Relaxed point defects in CaGa2O4 (Pna21)

Each is one defect in a periodic cell, named by the atoms that it adds and removes. Nearby atoms may have rearranged, and its site needn't be the most stable one. Unless it was free, the lattice is the bulk crystal's, which may come from another functional.

Bi in place of one Ca atom (BiCa15Ga32O64, charge +1), relaxed in HSE06:
112
Lattice="0 7.7279 9.1339 0 7.7279 -9.1339 -10.3278 7.7279 0" pbc="T T T"
Ga -6.352 13.797 -7.549
O -8.223 13.932 -7.471
O -4.644 10.224 -7.39
O -3.139 7.943 -6.218
Ga -3.592 9.723 -5.983
O -1.828 10.309 -5.984
Ga -9.004 13.09 -5.966
O -0.434 5.901 -5.918
O -5.587 13.457 -5.915
Ca -6.331 11.623 -4.559
Ca -1.202 7.706 -4.539
O -4.207 10.552 -4.443
O -9.411 16.517 -4.449
O -8.216 13.487 -4.346
O -3.023 13.556 -4.349
Ca -1.853 11.624 -4.14
Ca -7.009 15.393 -4.126
O -4.828 7.913 -3.564
O -4.837 15.623 -3.578
O -10.008 19.165 -3.556
O -10.03 11.4 -3.518
Ga -4.184 6.302 -2.986
Ga -3.961 9.411 -2.994
Ga -9.122 9.912 -3.01
Ga -9.362 13.02 -2.977
Ga -4.18 14.023 -2.988
Ga -9.136 17.66 -3.003
O -2.11 9.336 -2.93
O -7.282 10.018 -2.931
O -7.282 17.727 -2.948
O -0.486 6.386 -2.778
O -5.632 12.931 -2.776
O -7.152 7.509 -1.692
O -7.198 15.23 -1.654
O -2.039 4.086 -1.632
O -2.024 11.838 -1.647
Ga -1.362 2.377 -1.439
Ga -1.564 5.869 -1.4
O -3.299 6.501 -1.412
Ga -6.487 9.224 -1.442
O -9.913 9.524 -1.358
O -4.739 9.773 -1.363
Ga -1.332 10.124 -1.42
O -8.46 12.813 -1.416
Ga -6.725 13.453 -1.409
Ga -1.565 13.612 -1.419
O -3.286 14.261 -1.417
Ga -6.504 16.94 -1.431
O -9.893 17.325 -1.357
O -4.734 17.462 -1.361
O -8.466 20.579 -1.401
Ca -4.009 3.856 -0.012
Bi -9.184 7.759 0.008
Ca -3.991 11.571 0.006
Ca -9.153 15.488 -0.003
O -2.102 1.935 0.189
O -6.136 4.906 0.16
O -0.938 6.675 0.151
O -7.33 9.591 0.19
O -2.124 9.695 0.195
O -6.122 12.634 0.152
O -0.93 14.443 0.165
O -7.282 17.367 0.191
Ca -3.292 7.772 0.45
Ca -3.368 15.537 0.442
Ca -8.496 19.244 0.424
Ca -8.434 11.598 0.466
O -0.3 4.032 1.01
O -5.489 7.547 0.956
O -0.342 11.795 0.979
O -5.523 15.282 0.992
Ga -0.993 2.443 1.554
Ga -1.19 5.527 1.585
Ga -6.136 9.143 1.557
Ga -0.979 10.174 1.558
O -3.068 13.194 1.626
Ga -1.227 13.252 1.607
Ga -6.373 13.791 1.587
Ga -6.138 16.907 1.56
O -3.042 5.435 1.653
O -9.832 9.042 1.719
O -8.227 13.854 1.655
O -4.7 10.246 1.77
O -9.834 16.833 1.755
O -3.127 7.956 2.918
O -8.304 11.345 2.921
O -8.31 19.124 2.903
O -7.046 8.892 3.107
Ga -3.604 9.738 3.146
O -1.881 10.405 3.117
O -7.013 16.734 3.144
Ga -8.76 17.335 3.144
O -0.433 5.856 3.231
Ga -3.812 6.241 3.161
Ga -8.748 9.572 3.157
Ga -8.996 13.061 3.169
O -5.606 13.465 3.23
Ga -3.835 13.971 3.156
Ca -1.174 7.694 4.576
Ca -6.329 11.63 4.594
O -4.226 10.542 4.699
O -9.38 16.505 4.686
O -8.195 13.486 4.779
O -3.047 13.551 4.776
Ca -1.873 11.633 5.01
Ca -6.989 15.396 4.963
Ga -3.973 9.39 6.132
Ga -9.347 13.04 6.15
O -2.115 9.32 6.184
O -0.441 6.444 6.393
O -5.628 12.923 6.366
Ga -6.716 13.449 7.731

F in place of one O atom (Ca16FGa32O63, charge +1), relaxed in r2SCAN:
112
Lattice="0 7.7279 9.1339 0 7.7279 -9.1339 -10.3278 7.7279 0" pbc="T T T"
Ga -6.39 13.788 -7.563
O -8.252 13.848 -7.525
O -4.686 10.302 -7.341
O -3.126 7.986 -6.248
Ga -3.591 9.77 -5.969
O -1.837 10.391 -5.953
Ga -9.018 13.051 -5.998
O -0.463 5.847 -5.904
O -5.645 13.498 -5.892
Ca -1.205 7.72 -4.596
Ca -6.364 11.593 -4.588
O -4.191 10.596 -4.403
O -8.218 13.471 -4.381
O -3.055 13.582 -4.374
O -9.417 16.55 -4.403
Ca -6.93 15.3 -4.172
Ca -1.88 11.706 -4.129
O -4.834 7.927 -3.57
O -9.996 11.393 -3.582
O -4.807 15.663 -3.556
F -9.931 19.144 -3.544
Ga -4.185 6.301 -3.008
Ga -3.954 9.416 -2.977
Ga -9.106 9.905 -2.99
Ga -9.37 13.024 -3.007
Ga -4.196 14.025 -2.99
O -2.09 9.297 -2.934
O -7.245 9.986 -2.945
Ga -9.025 17.517 -2.91
O -7.217 17.759 -2.934
O -0.486 6.419 -2.801
O -5.694 12.97 -2.839
O -2.019 4.096 -1.665
O -7.256 7.462 -1.675
O -2.008 11.794 -1.703
O -7.228 15.247 -1.692
O -8.453 20.452 -1.476
Ga -1.301 2.394 -1.416
Ga -1.563 5.885 -1.416
O -3.324 6.477 -1.411
Ga -6.496 9.167 -1.428
Ga -1.364 10.077 -1.4
O -8.499 12.843 -1.414
Ga -6.75 13.458 -1.421
Ga -1.575 13.576 -1.397
O -3.332 14.163 -1.389
Ga -6.449 16.92 -1.414
O -9.855 9.6 -1.321
O -4.723 9.712 -1.317
O -9.888 17.368 -1.324
O -4.68 17.439 -1.309
Ca -3.96 3.866 -0.007
Ca -9.129 7.779 0.046
Ca -3.996 11.591 0.003
Ca -9.136 15.45 0.001
O -6.125 4.88 0.146
O -6.126 12.631 0.131
O -0.931 14.424 0.12
O -2.114 2.007 0.213
O -0.96 6.702 0.151
O -7.303 9.592 0.197
O -2.153 9.706 0.224
O -7.293 17.346 0.186
Ca -3.316 7.772 0.432
Ca -8.454 11.529 0.408
Ca -3.314 15.549 0.41
Ca -8.48 19.251 0.445
O -5.496 15.295 0.945
O -0.28 4.059 1.04
O -5.5 7.54 0.954
O -0.341 11.772 0.976
Ga -0.963 2.442 1.591
O -3.078 5.445 1.635
Ga -1.22 5.536 1.585
Ga -6.132 9.157 1.563
Ga -0.968 10.154 1.58
O -3.075 13.187 1.622
Ga -1.215 13.27 1.569
Ga -6.37 13.809 1.562
O -8.236 13.869 1.611
Ga -6.128 16.913 1.559
O -9.874 9.022 1.819
O -4.722 10.308 1.817
O -9.855 16.757 1.779
O -3.153 7.962 2.889
O -8.282 11.349 2.937
O -8.302 19.071 2.9
Ga -3.861 6.255 3.139
O -7.024 8.898 3.14
Ga -9.018 13.057 3.096
Ga -3.836 14.004 3.133
O -7.008 16.68 3.14
Ga -8.747 9.561 3.154
Ga -3.601 9.75 3.162
O -1.833 10.322 3.178
O -5.621 13.511 3.228
Ga -8.763 17.283 3.159
O -0.464 5.832 3.258
Ca -1.212 7.756 4.513
Ca -6.314 11.61 4.525
O -4.18 10.586 4.727
O -8.206 13.458 4.733
O -9.365 16.448 4.72
O -3.027 13.594 4.752
Ca -1.84 11.675 4.992
Ca -6.974 15.373 4.96
O -2.065 9.291 6.216
Ga -3.918 9.423 6.16
Ga -9.291 13.212 6.153
O -0.557 6.306 6.264
O -5.652 12.935 6.31
Ga -6.712 13.42 7.721

F in place of one O atom (Ca16FGa32O63, charge -1), loosely relaxed in r2SCAN:
112
Lattice="0 7.7279 9.1339 0 7.7279 -9.1339 -10.3278 7.7279 0" pbc="T T T"
Ga -6.36 13.784 -7.538
O -8.217 13.855 -7.489
O -4.759 10.279 -7.322
O -3.119 7.968 -6.237
Ga -3.675 9.725 -5.952
O -1.993 10.427 -6.005
Ga -8.992 13.089 -5.97
O -0.429 5.922 -5.942
O -5.575 13.394 -5.919
Ca -1.119 7.785 -4.598
Ca -6.349 11.592 -4.57
O -4.24 10.562 -4.382
O -8.205 13.531 -4.351
O -3.036 13.53 -4.395
O -9.384 16.704 -4.306
Ca -1.832 11.646 -4.099
Ca -7.113 15.51 -4.035
O -4.861 7.922 -3.621
O -9.996 11.399 -3.589
O -4.86 15.605 -3.575
Ga -4.224 6.3 -3.037
Ga -3.957 9.383 -2.978
Ga -9.365 13.023 -3.002
Ga -4.2 13.978 -3.026
O -0.522 6.364 -2.869
O -2.091 9.28 -2.936
Ga -9.104 9.929 -2.949
O -7.255 10.075 -2.891
O -7.172 17.702 -2.878
Ga -9.081 17.937 -2.89
O -5.627 12.858 -2.765
O -7.161 7.547 -1.663
O -2.048 4.094 -1.646
O -2.07 11.731 -1.623
O -7.177 15.196 -1.59
Ga -1.597 5.901 -1.461
O -3.341 6.525 -1.455
O -3.259 14.214 -1.473
Ga -1.33 2.384 -1.386
Ga -6.474 9.242 -1.401
Ga -1.335 10.027 -1.379
O -8.48 12.81 -1.427
Ga -6.721 13.41 -1.402
Ga -1.532 13.512 -1.439
Ga -6.453 16.902 -1.362
O -9.88 9.596 -1.304
O -4.681 9.687 -1.299
O -9.885 17.283 -1.296
O -4.655 17.363 -1.268
O -8.532 20.748 -1.266
Ca -3.966 3.828 0.041
Ca -3.966 11.547 0.025
Ca -9.115 15.479 0.029
O -6.078 4.913 0.144
O -0.953 6.752 0.053
Ca -9.102 7.755 0.05
O -6.096 12.593 0.149
O -0.927 14.426 0.076
O -2.132 2.004 0.239
O -7.296 9.613 0.218
O -7.294 17.336 0.234
O -2.149 9.68 0.252
Ca -3.353 7.785 0.426
Ca -8.465 11.534 0.432
Ca -3.313 15.52 0.387
Ca -8.469 19.272 0.467
O -0.312 4.099 1.02
O -0.334 11.785 0.973
O -5.476 15.244 1.028
O -5.502 7.574 1.051
Ga -1.179 5.636 1.526
Ga -1.194 13.294 1.546
Ga -0.994 2.5 1.627
O -3.048 5.503 1.575
Ga -6.184 9.191 1.638
Ga -0.965 10.169 1.589
O -3.055 13.204 1.597
Ga -6.388 13.741 1.598
O -8.23 13.878 1.625
Ga -6.165 16.844 1.613
O -4.714 10.288 1.844
O -9.82 16.829 1.791
O -9.859 9.133 1.857
O -7.972 11.414 2.746
O -3.106 7.96 2.931
O -8.298 19.092 2.952
O -0.359 6.148 3.067
Ga -3.822 6.245 3.122
Ga -9.029 12.981 3.144
Ga -3.829 13.992 3.123
O -7.096 8.923 3.187
Ga -3.587 9.734 3.185
Ga -8.789 9.78 3.231
O -1.863 10.422 3.153
O -5.595 13.465 3.25
O -7.029 16.658 3.208
Ga -8.77 17.299 3.213
F -10.163 11.44 3.922
Ca -6.317 11.601 4.548
Ca -1.139 7.615 4.609
O -4.177 10.538 4.767
O -8.24 13.335 4.808
O -3.05 13.551 4.751
O -9.364 16.463 4.774
Ca -1.866 11.65 5.038
Ca -7.071 15.278 5.028
O -0.528 5.954 6.163
Ga -3.94 9.339 6.176
O -2.074 9.263 6.242
Ga -9.296 12.617 6.201
O -5.7 12.956 6.335
Ga -6.748 13.485 7.753

F in place of one O atom (Ca16FGa32O63, atomic moments summing to 0.7 μB), loosely relaxed in r2SCAN:
112
Lattice="0 7.7279 9.1339 0 7.7279 -9.1339 -10.3278 7.7279 0" pbc="T T T"
Ga -6.416 13.757 -7.598
O -8.259 13.908 -7.468
O -4.672 10.292 -7.363
O -3.122 7.987 -6.235
Ga -3.583 9.777 -5.972
O -1.829 10.39 -5.958
Ga -9.022 13.081 -5.974
O -5.627 13.409 -5.953
O -0.464 5.883 -5.88
Ca -1.181 7.739 -4.562
Ca -6.355 11.586 -4.582
O -4.208 10.569 -4.408
O -8.199 13.473 -4.356
O -3.048 13.551 -4.394
O -9.368 16.52 -4.39
Ca -1.792 11.699 -4.112
Ca -7.019 15.383 -4.124
O -4.836 7.913 -3.561
O -10.006 11.403 -3.577
O -4.839 15.641 -3.604
O -9.952 19.198 -3.433
Ga -4.14 6.307 -3.002
Ga -3.939 9.406 -2.974
Ga -9.119 9.913 -2.972
Ga -9.356 13.02 -2.987
Ga -4.194 14.017 -3.021
O -2.073 9.35 -2.92
O -7.254 9.964 -2.923
Ga -9.086 17.662 -2.947
O -7.229 17.729 -2.913
O -0.443 6.444 -2.763
O -5.649 12.913 -2.8
O -2.034 4.124 -1.662
O -7.237 7.412 -1.676
O -7.207 15.21 -1.654
O -2.041 11.86 -1.63
Ga -1.325 2.413 -1.411
Ga -1.544 5.906 -1.397
O -3.275 6.556 -1.418
Ga -6.487 9.127 -1.417
Ga -1.304 10.16 -1.402
O -8.466 12.787 -1.412
Ga -6.725 13.424 -1.405
Ga -1.557 13.653 -1.411
O -3.31 14.273 -1.448
Ga -6.475 16.908 -1.4
O -9.881 9.608 -1.315
O -4.718 9.687 -1.314
O -9.852 17.368 -1.282
O -4.694 17.404 -1.309
F -9.14 20.905 -0.952
Ca -4.009 3.867 -0.049
Ca -9.17 7.735 0.025
Ca -3.969 11.569 0.005
Ca -9.133 15.465 0
O -6.274 4.845 0.082
O -2.139 2.023 0.212
O -0.945 6.721 0.169
O -7.301 9.563 0.199
O -2.125 9.733 0.211
O -6.112 12.612 0.16
O -1.03 14.489 0.176
O -7.292 17.331 0.212
Ca -3.317 7.822 0.431
Ca -8.456 11.506 0.439
Ca -3.323 15.557 0.414
Ca -8.511 19.212 0.487
O -0.299 4.055 0.991
O -5.496 7.502 0.959
O -5.492 15.28 0.996
O -0.344 11.791 1.059
Ga -0.966 2.445 1.58
O -3.073 5.412 1.597
Ga -1.214 5.53 1.578
Ga -6.13 9.122 1.563
Ga -0.973 10.154 1.594
O -3.09 13.164 1.646
Ga -1.233 13.299 1.594
Ga -6.371 13.787 1.589
O -8.233 13.876 1.63
Ga -6.122 16.905 1.581
O -9.854 9.052 1.805
O -4.67 10.225 1.77
O -9.821 16.8 1.768
O -3.145 7.918 2.882
O -8.285 11.365 2.926
O -8.301 19.104 2.901
Ga -3.855 6.206 3.11
Ga -9.01 13.075 3.141
O -0.463 5.843 3.244
O -7 8.958 3.161
Ga -8.75 9.578 3.169
Ga -3.602 9.7 3.168
O -1.827 10.265 3.203
O -5.609 13.478 3.249
Ga -3.834 14.006 3.15
O -6.993 16.739 3.175
Ga -8.76 17.318 3.171
Ca -1.2 7.739 4.536
Ca -6.338 11.601 4.567
O -4.202 10.553 4.709
O -8.182 13.51 4.747
O -9.369 16.48 4.717
O -2.986 13.603 4.754
Ca -1.864 11.645 5.001
Ca -7.009 15.422 4.992
O -2.09 9.328 6.209
Ga -3.951 9.39 6.153
Ga -9.278 13.107 6.194
O -0.481 6.414 6.307
O -5.48 12.814 6.357
Ga -6.78 13.319 7.568

F in place of one O atom (Ca16FGa32O63, charge +1), relaxed in HSE06:
112
Lattice="0 7.7279 9.1339 0 7.7279 -9.1339 -10.3278 7.7279 0" pbc="T T T"
Ga -6.376 13.794 -7.569
O -8.229 13.85 -7.517
O -4.686 10.273 -7.343
O -3.133 7.97 -6.229
Ga -3.597 9.75 -5.973
O -1.862 10.397 -5.97
Ga -9.004 13.065 -5.997
O -0.439 5.872 -5.931
O -5.619 13.476 -5.918
Ca -1.196 7.695 -4.576
Ca -6.348 11.611 -4.571
O -4.208 10.566 -4.416
O -8.228 13.501 -4.38
O -3.066 13.556 -4.372
O -9.437 16.576 -4.415
Ca -6.923 15.318 -4.177
Ca -1.899 11.682 -4.131
O -4.834 7.914 -3.561
O -9.997 11.404 -3.573
O -4.808 15.652 -3.55
F -9.941 19.156 -3.542
Ga -4.178 6.301 -3.004
Ga -3.97 9.408 -2.984
Ga -9.119 9.913 -2.994
Ga -9.363 13.023 -3.008
Ga -4.188 14.029 -2.989
O -2.113 9.3 -2.93
O -7.266 9.99 -2.937
Ga -9.041 17.516 -2.919
O -7.244 17.75 -2.926
O -0.487 6.393 -2.798
O -5.691 12.993 -2.837
O -7.241 7.476 -1.656
O -1.997 11.785 -1.695
O -7.221 15.259 -1.677
O -2.013 4.084 -1.649
O -8.437 20.457 -1.486
Ga -1.316 2.381 -1.413
Ga -1.56 5.867 -1.417
O -3.302 6.484 -1.424
Ga -6.509 9.186 -1.425
Ga -1.374 10.066 -1.404
O -8.476 12.836 -1.431
Ga -6.746 13.474 -1.427
Ga -1.575 13.563 -1.401
O -3.313 14.173 -1.404
Ga -6.461 16.934 -1.411
O -9.908 17.34 -1.352
O -9.88 9.578 -1.347
O -4.745 9.738 -1.346
O -4.703 17.465 -1.335
Ca -3.976 3.844 0.013
Ca -4.013 11.57 0.022
Ca -9.151 15.464 0.024
O -6.109 4.906 0.137
O -0.946 6.675 0.141
Ca -9.144 7.794 0.059
O -6.116 12.656 0.117
O -0.918 14.393 0.109
O -2.105 1.975 0.216
O -7.293 9.62 0.202
O -2.138 9.677 0.22
O -7.283 17.371 0.189
Ca -3.315 7.752 0.437
Ca -8.459 11.55 0.411
Ca -3.316 15.525 0.419
Ca -8.478 19.272 0.447
O -0.284 4.047 1.043
O -5.498 7.551 0.968
O -0.338 11.759 0.985
O -5.495 15.302 0.957
Ga -0.973 2.444 1.59
O -3.056 5.447 1.64
Ga -1.205 5.527 1.579
Ga -6.137 9.156 1.566
Ga -0.975 10.153 1.578
O -3.051 13.188 1.626
Ga -1.199 13.26 1.564
Ga -6.352 13.81 1.556
O -8.209 13.868 1.618
Ga -6.135 16.909 1.561
O -9.871 9.052 1.82
O -4.715 10.28 1.814
O -9.851 16.784 1.779
O -3.156 7.953 2.908
O -8.307 19.084 2.916
O -8.293 11.365 2.959
Ga -3.845 6.244 3.14
O -7.045 8.899 3.126
Ga -9 13.078 3.1
Ga -3.821 13.986 3.135
O -7.031 16.671 3.123
O -0.439 5.857 3.23
Ga -8.751 9.581 3.155
Ga -3.603 9.736 3.161
O -1.854 10.333 3.158
O -5.597 13.482 3.204
Ga -8.766 17.302 3.158
Ca -1.199 7.739 4.533
Ca -6.299 11.625 4.55
O -4.194 10.558 4.72
O -8.216 13.492 4.739
O -9.38 16.478 4.71
O -3.039 13.563 4.757
Ca -1.839 11.653 4.995
Ca -6.971 15.402 4.966
O -2.088 9.295 6.222
Ga -3.934 9.414 6.156
Ga -9.283 13.214 6.158
O -0.549 6.287 6.271
O -5.653 12.958 6.314
Ga -6.711 13.436 7.72

F in place of one O atom (Ca16FGa32O63, charge -1), loosely relaxed in HSE06:
112
Lattice="0 7.7279 9.1339 0 7.7279 -9.1339 -10.3278 7.7279 0" pbc="T T T"
O -8.192 13.849 -7.484
Ga -6.343 13.784 -7.542
O -4.757 10.254 -7.327
O -3.128 7.954 -6.213
O -0.404 5.94 -5.961
Ga -3.678 9.709 -5.962
O -2.018 10.426 -6.028
Ga -8.976 13.102 -5.966
O -5.549 13.37 -5.945
Ca -1.102 7.772 -4.575
Ca -6.334 11.613 -4.551
O -4.252 10.533 -4.396
O -3.046 13.515 -4.387
O -8.218 13.558 -4.345
O -9.387 16.715 -4.319
Ca -1.842 11.627 -4.12
Ca -7.113 15.534 -4.036
O -4.859 7.905 -3.607
O -10.001 11.408 -3.574
O -4.863 15.607 -3.562
Ga -4.217 6.295 -3.026
Ga -3.97 9.372 -2.985
Ga -9.117 9.935 -2.957
Ga -9.356 13.021 -2.997
Ga -4.19 13.997 -3.016
O -0.516 6.346 -2.857
O -2.112 9.287 -2.936
O -7.274 10.065 -2.892
O -7.188 17.697 -2.873
Ga -9.089 17.935 -2.9
O -5.626 12.895 -2.767
O -7.152 7.553 -1.653
O -2.04 4.079 -1.639
O -2.06 11.727 -1.617
O -7.171 15.207 -1.579
Ga -1.59 5.878 -1.456
O -3.319 6.522 -1.461
O -3.242 14.224 -1.477
Ga -1.34 2.368 -1.387
Ga -6.491 9.251 -1.402
Ga -1.345 10.022 -1.385
O -8.458 12.801 -1.437
Ga -6.717 13.427 -1.402
Ga -1.534 13.505 -1.442
Ga -6.461 16.913 -1.362
O -9.899 9.572 -1.331
O -4.707 9.71 -1.331
O -9.901 17.278 -1.325
O -4.671 17.383 -1.287
Ca -3.98 11.531 0.038
Ca -9.132 15.494 0.045
Ca -3.975 3.81 0.055
O -6.064 4.933 0.135
O -0.94 6.715 0.052
Ca -9.122 7.761 0.061
O -6.085 12.62 0.143
O -0.92 14.394 0.073
O -2.115 1.978 0.242
O -7.288 9.631 0.221
O -2.135 9.655 0.249
O -7.285 17.362 0.232
Ca -3.348 7.761 0.432
Ca -8.459 11.553 0.446
Ca -3.314 15.503 0.396
Ca -8.469 19.293 0.473
O -0.31 4.086 1.021
O -0.329 11.777 0.993
O -5.477 15.258 1.03
O -5.501 7.578 1.055
Ga -1.164 5.619 1.53
Ga -0.994 2.498 1.632
O -3.028 5.504 1.588
Ga -6.189 9.183 1.637
Ga -0.975 10.172 1.59
O -3.036 13.207 1.607
Ga -1.183 13.284 1.551
Ga -6.376 13.753 1.593
O -8.21 13.884 1.635
Ga -6.172 16.846 1.608
O -4.712 10.257 1.837
O -9.825 16.852 1.795
O -9.862 9.141 1.856
O -8.004 11.419 2.776
O -3.122 7.952 2.946
O -0.343 6.171 3.046
O -8.299 19.105 2.972
Ga -3.809 6.234 3.129
O -1.887 10.424 3.138
Ga -3.815 13.977 3.134
O -7.107 8.92 3.172
Ga -3.595 9.721 3.183
Ga -8.792 9.772 3.224
Ga -9.025 13.006 3.153
O -5.574 13.448 3.223
O -7.048 16.649 3.187
Ga -8.769 17.315 3.205
F -10.203 11.468 3.917
Ca -6.31 11.622 4.55
Ca -1.122 7.602 4.613
O -4.193 10.519 4.756
O -8.248 13.37 4.811
O -3.065 13.518 4.761
O -9.371 16.489 4.759
Ca -1.869 11.626 5.038
Ca -7.067 15.307 5.031
O -0.524 5.963 6.178
Ga -3.952 9.342 6.172
O -2.094 9.268 6.242
Ga -9.295 12.634 6.196
O -5.698 12.97 6.336
Ga -6.739 13.496 7.75
O -8.509 13.009 7.851

F in place of one O atom (Ca16FGa32O63, atomic moments summing to 0.7 μB), relaxed in HSE06:
112
Lattice="0 7.7279 9.1339 0 7.7279 -9.1339 -10.3278 7.7279 0" pbc="T T T"
Ga -6.365 13.776 -7.56
O -8.213 13.878 -7.501
O -4.703 10.245 -7.342
O -3.121 7.926 -6.223
Ga -3.633 9.684 -5.98
O -1.922 10.363 -5.976
Ga -8.985 13.103 -5.987
O -0.417 5.925 -5.933
O -5.581 13.4 -5.94
Ca -1.133 7.754 -4.568
Ca -6.344 11.604 -4.574
O -4.258 10.483 -4.411
O -3.062 13.549 -4.377
O -8.216 13.553 -4.365
O -9.4 16.695 -4.361
F -10.267 19.409 -4.29
Ca -2.112 11.559 -4.079
Ca -7.036 15.469 -4.086
O -4.873 7.851 -3.596
O -9.991 11.423 -3.596
O -4.843 15.627 -3.547
Ga -4.209 6.25 -3.013
Ga -4.005 9.317 -2.977
Ga -9.129 9.941 -2.977
Ga -9.355 13.034 -3.01
Ga -4.197 14.017 -2.995
O -2.147 9.282 -2.917
O -7.276 9.999 -2.911
O -7.137 17.653 -2.917
Ga -9 17.828 -2.925
O -0.488 6.389 -2.82
O -5.628 12.895 -2.793
O -1.97 11.774 -1.684
O -2.025 4.09 -1.649
O -7.197 7.493 -1.63
O -7.171 15.19 -1.607
O -3.315 6.511 -1.45
O -8.454 12.771 -1.454
Ga -1.335 2.38 -1.398
Ga -1.579 5.883 -1.446
Ga -6.517 9.204 -1.395
Ga -1.341 10.046 -1.409
Ga -6.722 13.404 -1.42
Ga -1.53 13.564 -1.417
O -3.279 14.172 -1.431
Ga -6.427 16.877 -1.375
O -9.884 17.339 -1.363
O -8.49 20.549 -1.402
O -9.893 9.595 -1.339
O -4.738 9.696 -1.334
O -4.659 17.4 -1.298
Ca -3.984 3.827 0.033
Ca -9.153 7.766 0.04
Ca -3.982 11.552 0.019
Ca -9.129 15.493 0.014
O -6.106 4.902 0.139
O -0.94 6.709 0.081
O -6.091 12.61 0.132
O -0.943 14.42 0.123
O -2.112 1.977 0.23
O -7.298 9.625 0.226
O -2.126 9.681 0.217
O -7.268 17.343 0.204
Ca -3.335 7.772 0.426
Ca -8.483 11.547 0.439
Ca -3.304 15.507 0.405
Ca -8.487 19.242 0.452
O -0.319 4.069 1.047
O -5.493 7.553 1.026
O -0.33 11.788 1.003
O -5.465 15.273 1.007
Ga -1.186 5.596 1.545
Ga -0.988 2.465 1.611
O -3.039 5.475 1.614
Ga -6.149 9.162 1.596
Ga -0.971 10.175 1.573
O -3.041 13.163 1.625
Ga -1.194 13.285 1.574
Ga -6.342 13.77 1.561
O -8.184 13.891 1.603
Ga -6.147 16.868 1.588
O -9.801 16.867 1.742
O -9.861 9.094 1.825
O -4.688 10.251 1.796
O -3.139 7.95 2.921
O -8.255 11.417 2.875
O -8.291 19.117 2.941
O -0.359 6.106 3.085
Ga -3.833 6.245 3.128
O -1.853 10.357 3.148
Ga -8.994 13.117 3.116
Ga -3.816 13.949 3.139
O -7.045 8.978 3.167
Ga -8.766 9.662 3.178
Ga -3.59 9.726 3.162
O -5.576 13.412 3.195
O -7.034 16.686 3.162
Ga -8.765 17.333 3.171
Ca -6.313 11.606 4.547
Ca -1.154 7.675 4.586
O -4.195 10.531 4.723
O -9.382 16.515 4.719
O -8.203 13.468 4.764
O -3.052 13.515 4.765
Ca -1.848 11.624 5.012
Ca -7.061 15.407 5.026
Ga -9.335 12.913 6.106
O -2.094 9.293 6.228
Ga -3.947 9.383 6.159
O -0.457 6.286 6.317
O -5.663 12.895 6.354
Ga -6.743 13.435 7.727

Y in place of one Ca atom (Ca15Ga32O64Y, charge +1), loosely relaxed in r2SCAN:
112
Lattice="0 7.7279 9.1339 0 7.7279 -9.1339 -10.3278 7.7279 0" pbc="T T T"
Ga -6.382 13.797 -7.544
O -8.243 13.882 -7.481
O -4.686 10.23 -7.368
O -3.139 7.947 -6.237
Ga -3.602 9.731 -5.974
O -1.834 10.328 -5.977
Ga -9.005 13.05 -5.974
O -0.449 5.861 -5.882
O -5.622 13.494 -5.883
Ca -1.212 7.706 -4.555
Ca -6.343 11.614 -4.566
O -4.198 10.571 -4.423
O -3.025 13.567 -4.354
O -9.388 16.476 -4.447
O -8.194 13.459 -4.345
Ca -1.846 11.643 -4.13
Ca -6.998 15.374 -4.147
O -4.858 7.93 -3.559
O -10.021 11.41 -3.574
O -4.83 15.629 -3.558
O -9.967 19.139 -3.634
Ga -4.208 6.305 -2.994
Ga -3.945 9.408 -2.982
Ga -9.098 9.948 -2.977
Ga -9.371 13.026 -2.992
Ga -4.188 14.005 -2.984
Ga -9.117 17.64 -3.002
O -7.255 17.708 -2.951
O -2.087 9.312 -2.933
O -7.239 10.025 -2.928
O -0.462 6.432 -2.756
O -5.637 12.892 -2.761
O -2.047 4.114 -1.654
O -2.015 11.825 -1.673
O -7.24 15.192 -1.669
O -7.218 7.516 -1.636
Ga -1.306 2.421 -1.411
Ga -1.585 5.901 -1.405
O -3.329 6.52 -1.411
Ga -6.461 9.203 -1.427
Ga -1.325 10.114 -1.41
O -8.487 12.736 -1.395
Ga -6.735 13.428 -1.402
Ga -1.563 13.611 -1.401
O -3.326 14.197 -1.387
Ga -6.496 16.9 -1.432
O -8.491 20.574 -1.398
O -9.811 9.748 -1.256
O -4.692 9.72 -1.314
O -9.873 17.34 -1.343
O -4.718 17.418 -1.313
Ca -3.994 3.847 -0.006
Ca -9.147 7.684 -0.037
Ca -3.965 11.59 -0.008
Ca -9.157 15.501 -0.014
O -2.125 1.985 0.197
O -6.13 4.893 0.161
O -0.964 6.715 0.154
O -7.268 9.691 0.198
O -2.131 9.722 0.212
O -6.217 12.537 0.166
O -0.96 14.438 0.162
O -7.306 17.322 0.185
Ca -3.331 7.814 0.436
Y -8.527 11.477 0.418
Ca -3.331 15.531 0.431
Ca -8.465 19.252 0.44
O -5.526 15.222 0.934
O -0.317 4.06 0.97
O -5.528 7.564 0.955
O -0.311 11.779 1.011
Ga -6.14 16.855 1.544
Ga -0.982 2.423 1.567
O -3.075 5.426 1.644
Ga -1.223 5.559 1.584
Ga -6.119 9.182 1.579
Ga -0.967 10.16 1.584
O -3.073 13.16 1.64
Ga -1.212 13.263 1.594
O -8.281 13.77 1.564
Ga -6.402 13.756 1.584
O -9.758 9.162 1.668
O -4.67 10.285 1.791
O -9.854 16.762 1.794
O -8.307 11.359 2.801
O -3.135 7.952 2.898
O -8.268 19.074 2.922
Ga -3.848 13.967 3.146
O -7.036 16.6 3.112
O -0.46 5.847 3.241
Ga -3.835 6.245 3.16
O -6.994 8.99 3.167
Ga -8.753 9.566 3.155
Ga -3.589 9.738 3.172
O -1.834 10.338 3.179
Ga -9.017 13.061 3.158
O -5.629 13.453 3.233
Ga -8.757 17.291 3.167
Ca -1.182 7.732 4.563
Ca -6.327 11.585 4.574
O -4.188 10.555 4.74
O -9.356 16.485 4.747
O -8.19 13.458 4.758
O -3.045 13.579 4.776
Ca -1.871 11.653 5.007
Ca -7.024 15.387 5.01
Ga -9.358 13.025 6.14
O -2.066 9.304 6.232
Ga -3.932 9.382 6.173
O -5.663 12.927 6.346
O -0.465 6.428 6.363
Ga -6.734 13.452 7.74
